Relaxed structures: R-3 BaSnF6(10-10) on I41/a SrMoO4(001)

1 cell of BaSnF6(10-10) on 2 of SrMoO4(001), with [0001] along [110]; the film is strained by +4.2% and +4.2% in the plane and −1.7% along its normal. The learned potential PET-MAD placed the film on the substrate, for up to three pairs of terminations. DFT then relaxed up to 6 Å on each side of the interface, with the rest of the substrate held and the rest of the film rigid, and the same atoms of each slab alone.

The interface (9 Ba, 54 F, 14 Mo, 56 O, 9 Sn and 14 Sr atoms), relaxed in r2SCAN+rVV10:
156
Lattice="5.3917 5.3917 0 -5.3917 5.3917 0 0 0 53.76" pbc="T T F"
O -0.838 1.185 6.794
O 0.833 4.214 6.792
O -0.839 6.576 6.794
O 0.833 9.606 6.792
Sr 2.691 2.696 7.762
Mo -0.003 5.394 7.781
Mo 5.388 5.394 7.781
Sr 2.691 8.088 7.762
O -1.292 4.542 8.701
O 4.1 4.542 8.701
O -4.104 6.241 8.702
O 1.288 6.241 8.702
O -1.272 1.903 9.72
O 1.27 3.488 9.721
O -1.272 7.295 9.72
O 1.27 8.88 9.721
Mo -0.001 2.695 10.679
Sr -2.698 5.392 10.687
Sr 2.694 5.392 10.687
Mo -0.001 8.087 10.679
O 0.761 1.437 11.667
O -0.762 3.954 11.666
O 0.76 6.829 11.667
O -0.762 9.346 11.666
O -3.457 3.968 12.688
O 1.934 3.968 12.688
O -1.934 6.816 12.688
O 3.457 6.816 12.688
Sr 0 0 13.668
Mo -2.696 2.696 13.668
Mo 2.696 2.696 13.668
Sr 0 5.392 13.668
O 1.424 1.934 14.649
O -1.424 3.457 14.649
O 1.424 7.326 14.649
O -1.424 8.849 14.649
O -3.968 4.63 15.662
O 1.424 4.63 15.662
O -1.424 6.153 15.662
O 3.968 6.153 15.662
Sr 0 2.696 16.642
Mo -2.696 5.392 16.642
Mo 2.696 5.392 16.642
Sr 0 8.088 16.642
O -1.935 4.12 17.622
O 3.457 4.12 17.622
O -3.457 6.663 17.622
O 1.934 6.663 17.622
O -0.761 1.272 18.635
O 0.761 4.12 18.635
O -0.761 6.663 18.635
O 0.761 9.512 18.635
Mo 0 0 19.615
Sr -2.696 2.696 19.615
Sr 2.696 2.696 19.615
Mo 0 5.392 19.615
O -1.272 4.63 20.595
O 4.12 4.63 20.595
O -4.12 6.153 20.595
O 1.272 6.153 20.595
O -1.269 1.936 21.591
O 1.265 3.473 21.581
O -1.262 7.324 21.635
O 1.259 8.832 21.643
Mo 0.004 2.7 22.556
Sr -2.69 5.377 22.601
Sr 2.694 5.402 22.579
Mo -0.003 8.075 22.632
O 0.775 1.427 23.523
O -0.774 3.941 23.554
O 0.765 6.803 23.605
O -0.79 9.345 23.598
O 1.924 4.029 24.534
O -3.521 3.951 24.586
O 3.421 6.723 24.617
O -1.864 6.795 24.592
Sr 0.041 0.077 25.5
Mo 2.759 2.761 25.477
Mo 2.601 8.014 25.545
Sr -0.041 5.278 25.579
O 1.48 2.044 26.406
O -1.524 3.322 26.503
O -1.43 8.947 26.527
O 1.372 7.261 26.594
F -3.967 4.868 27.461
F -1.191 5.843 27.693
F -2.78 7.528 28.801
Sn -2.762 5.582 28.907
Ba -0.108 8.232 28.859
F -2.557 3.657 29.289
F 0.583 3.95 29.491
F 3.479 4.782 29.72
F -4.489 5.608 29.88
F 1.56 6.557 30.237
F -1.517 5.965 30.403
Sn 1.83 4.673 30.823
Ba -0.903 2.109 30.938
F 2.167 2.813 31.403
F -0.216 8.596 31.513
F -2.82 3.909 31.953
F 0.24 4.647 32.013
F 2.954 5.455 32.275
F -4.681 5.782 32.584
Ba -1.741 6.523 33.001
Sn 0.904 9.255 33.012
F 1.11 7.33 33.428
F -1.154 2.369 33.573
F 1.684 3.002 34.019
F -0.767 9.213 34.063
F -3.322 4.45 34.505
F -0.139 4.904 34.673
Sn 0.008 2.96 35.078
Ba 2.7 5.65 35.079
F 0.162 1.019 35.486
F -2.053 6.862 35.651
F -1.665 2.922 36.141
F 0.785 7.495 36.097
F 1.171 3.551 36.584
F -1.038 9.397 36.751
Ba -3.59 4.752 37.157
Sn -0.891 7.453 37.157
F -0.737 5.512 37.565
F 2.44 5.963 37.73
F -0.114 1.204 38.175
F -2.564 7.415 38.219
F 0.272 8.045 38.662
F -1.936 3.106 38.829
Ba 0.903 3.853 39.236
Sn 3.602 6.555 39.235
F 3.756 4.614 39.643
F -3.85 5.065 39.808
F -1.012 5.697 40.254
F 1.929 6.517 40.298
F -0.626 1.754 40.74
F -2.835 7.599 40.907
Sn -2.685 5.663 41.303
Ba -0.006 8.398 41.346
F -2.503 3.742 41.745
F 0.676 4.032 42.071
F 3.408 4.832 42.326
F -4.35 5.636 42.362
F -1.548 6.296 42.812
F 1.447 6.675 42.942
Ba -0.921 2.03 43.41
Sn 1.814 4.814 43.513
F -0.157 8.787 43.963
F 2.095 2.941 44.13
F -2.763 3.935 44.501
F 0.152 4.725 44.618
F 3.03 5.611 44.819
F -4.734 5.898 45.054
Ba -1.604 6.648 45.39
Sn 0.922 9.372 45.563
F 1.041 7.428 45.913
F -0.769 9.136 46.547
F -3.274 4.775 46.92

The strained slab of R-3 BaSnF6(10-10) alone (9 Ba, 54 F and 9 Sn atoms), relaxed in r2SCAN+rVV10:
72
Lattice="5.3917 5.3917 0 -5.3917 5.3917 0 0 0 33.6" pbc="T T F"
F -3.925 4.689 7.093
F -1.041 5.735 7.429
F -2.861 7.438 8.046
Sn -2.721 5.506 8.425
Ba -0.209 8.213 8.565
F -2.416 3.61 8.952
F 0.578 3.896 9.146
F 3.448 4.743 9.336
F -4.414 5.561 9.496
F 1.516 6.554 9.816
F -1.624 6.133 9.994
Sn 1.793 4.689 10.45
Ba -0.844 2.067 10.557
F 2.155 2.83 11.021
F -0.222 8.591 11.146
F -2.817 3.885 11.598
F 0.202 4.688 11.633
F 2.938 5.47 11.879
F -4.679 5.762 12.22
Ba -1.773 6.498 12.617
Sn 0.91 9.234 12.652
F 1.099 7.31 13.061
F -1.151 2.36 13.209
F 1.687 2.993 13.655
F -0.764 9.204 13.699
F -3.319 4.441 14.141
F -0.136 4.895 14.308
Sn 0.011 2.952 14.714
Ba 2.703 5.642 14.715
F 0.165 1.01 15.122
F -2.05 6.853 15.287
F 0.788 7.486 15.733
F -1.662 2.914 15.777
F 1.174 3.543 16.219
F -1.035 9.388 16.386
Ba -3.587 4.743 16.793
Sn -0.888 7.445 16.792
F -0.734 5.504 17.2
F 2.443 5.955 17.365
F -0.111 1.196 17.811
F -2.561 7.407 17.855
F 0.275 8.036 18.297
F -1.933 3.098 18.465
Ba 0.906 3.845 18.871
Sn 3.605 6.546 18.87
F 3.759 4.605 19.278
F -3.847 5.056 19.443
F -1.009 5.689 19.889
F 1.932 6.508 19.933
F -0.623 1.746 20.375
F -2.832 7.591 20.543
Sn -2.682 5.655 20.939
Ba -0.003 8.389 20.982
F -2.5 3.734 21.381
F 0.679 4.024 21.706
F 3.411 4.823 21.961
F -4.347 5.627 21.998
F -1.545 6.287 22.448
F 1.45 6.666 22.578
Ba -0.918 2.022 23.045
Sn 1.817 4.806 23.148
F -0.154 8.778 23.599
F 2.098 2.932 23.766
F -2.76 3.926 24.137
F 0.155 4.716 24.254
F 3.033 5.603 24.455
F -4.731 5.889 24.689
Ba -1.601 6.639 25.025
Sn 0.925 9.364 25.199
F 1.044 7.42 25.548
F -0.766 9.128 26.182
F -3.271 4.767 26.555
